Relaxed structures from a DFT study of gaseous SeMe(vinyl); name: methyl(vinyl)selenium

They can include metastable forms and fragments. An ion may have rearranged or come apart. Learned potentials proposed many of the starting structures.

The neutral form of SeMe(vinyl) (3 C, 6 H and 1 Se atoms, singlet), relaxed in ωB97X-D3(BJ):
10
pbc="F F F"
Se 0.421 -0.849 -1.341
C -0.928 0.53 -1.237
H -0.479 1.475 -0.934
H -1.713 0.239 -0.54
H -1.348 0.63 -2.237
C 0.547 -0.082 1.447
C 0.992 -0.844 0.457
H -0.23 0.661 1.314
H 0.962 -0.186 2.443
H 1.776 -1.575 0.628

The cation of SeMe(vinyl) (3 C, 6 H and 1 Se atoms, charge +1, doublet), relaxed in ωB97X-D3(BJ):
10
pbc="F F F"
Se 0.142 0.076 1.159
C -1.321 -1.153 0.926
H -0.966 -2.01 0.354
H -1.64 -1.458 1.921
H -2.126 -0.638 0.402
C 1.536 1.333 -0.857
C 0.53 0.47 -0.588
H 1.785 1.582 -1.883
H 2.122 1.801 -0.072
H -0.062 -0.005 -1.362

The anion of SeMe(vinyl) (3 C, 6 H and 1 Se atoms, charge -1, doublet), relaxed in ωB97X-D3(BJ):
10
pbc="F F F"
Se 1.371 0.962 -1.802
C -2.08 -0.477 -0.51
H -3.03 -0.423 -1.027
H -1.185 -0.043 -0.946
H -2.029 -0.972 0.451
C 1.117 0.423 1.044
C 1.678 0.132 -0.138
H 0.39 1.225 1.141
H 1.373 -0.138 1.942
H 2.396 -0.689 -0.154
